Relaxed structures from a DFT study of the gas-phase ligand exchange Ni(CH2CHCH2)Cp + Zn(C2H5)2 → Ni(C2H5)Cp + Zn(CH2CHCH2)(C2H5)

They can include metastable forms and fragments. Learned potentials proposed many of the starting structures.

A free molecule (7 C, 10 H and 1 Ni atoms, singlet), relaxed in ωB97X-D3(BJ):
18
pbc="F F F"
Ni -0.235 0.12 0.013
C -1.454 -0.5 -1.267
H -1.771 -1.543 -1.143
H -1.209 -0.252 -2.307
C -2.226 0.519 -0.509
H -1.556 1.01 0.356
H -3.071 0.14 0.083
H -2.516 1.417 -1.071
C 1.069 0.044 1.737
H 0.773 0.194 2.776
C 1.105 -1.185 1.05
H 0.838 -2.163 1.448
C 1.49 -0.897 -0.307
H 1.612 -1.634 -1.1
C 1.83 0.498 -0.403
H 2.204 1.009 -1.29
C 1.512 1.084 0.838
H 1.606 2.14 1.095

A free molecule (7 C, 10 H and 1 Ni atoms, triplet), relaxed in ωB97X-D3(BJ):
18
pbc="F F F"
Ni -0.733 -0.378 0.204
C 0.322 -1.98 -0.112
H 0.275 -2.59 0.812
H -0.206 -2.571 -0.886
C 1.777 -1.746 -0.522
H 2.326 -1.181 0.251
H 1.842 -1.158 -1.453
H 2.332 -2.687 -0.692
C -0.722 1.462 -0.968
H -0.659 1.475 -2.056
C 0.377 1.5 -0.066
H 1.431 1.519 -0.343
C -0.138 1.437 1.258
H 0.451 1.426 2.174
C -1.563 1.383 1.175
H -2.252 1.332 2.019
C -1.923 1.398 -0.199
H -2.937 1.358 -0.597

The reactants' complex (12 C, 20 H, 1 Ni and 1 Zn atoms, singlet), relaxed in ωB97X-D3(BJ):
34
pbc="F F F"
Ni 0.482 -1.265 0.324
C -1.231 -2.268 0.375
H -0.906 -3.312 0.426
H -2.023 -2.048 -0.344
C -1.076 -1.428 1.504
H -1.721 -0.552 1.641
C 0.115 -1.565 2.252
H 0.537 -2.56 2.428
H 0.373 -0.799 2.988
C 1.987 -2.125 -0.923
H 2.09 -3.193 -1.108
C 1.149 -1.221 -1.656
H 0.549 -1.478 -2.527
C 1.333 0.101 -1.135
H 0.923 1.019 -1.56
C 2.166 -0.013 0.003
H 2.472 0.799 0.66
C 2.581 -1.389 0.124
H 3.241 -1.781 0.898
Zn -0.967 1.255 0.146
C -2.408 0.843 -1.136
H -3.164 0.226 -0.613
H -2.924 1.801 -1.336
C -2.042 0.179 -2.469
H -1.284 0.756 -3.025
H -1.623 -0.828 -2.315
H -2.913 0.067 -3.14
C 0.021 2.228 1.55
H 0.635 1.522 2.135
H -0.708 2.651 2.266
C 0.906 3.363 1.006
H 1.457 3.895 1.803
H 1.661 2.996 0.289
H 0.311 4.122 0.47

The reactants' complex (12 C, 20 H, 1 Ni and 1 Zn atoms, singlet), relaxed in ωB97X-D3(BJ):
34
pbc="F F F"
Ni -0.066 0.399 -1.293
C -1.92 0.93 -1
H -2.602 0.115 -1.282
H -2.113 1.815 -1.621
C -2.001 1.246 0.441
H -1.583 2.218 0.743
C -2.444 0.431 1.432
H -2.928 -0.526 1.203
H -2.412 0.74 2.48
C 2.064 0.443 -1.411
H 2.719 -0.338 -1.024
C 1.548 0.508 -2.748
H 1.723 -0.225 -3.534
C 0.738 1.656 -2.84
H 0.177 1.989 -3.712
C 0.76 2.309 -1.556
H 0.23 3.23 -1.309
C 1.644 1.601 -0.696
H 1.93 1.877 0.318
Zn -0.088 -0.361 0.892
C 0.838 -0.856 2.558
H 1.888 -0.525 2.465
H 0.883 -1.959 2.614
C 0.222 -0.293 3.844
H 0.171 0.81 3.827
H -0.809 -0.655 3.994
H 0.796 -0.574 4.745
C -0.498 -1.532 -0.995
H -1.12 -1.582 -1.903
H -1.223 -1.858 -0.211
C 0.64 -2.555 -1.083
H 1.269 -2.367 -1.967
H 0.259 -3.588 -1.163
H 1.307 -2.522 -0.205
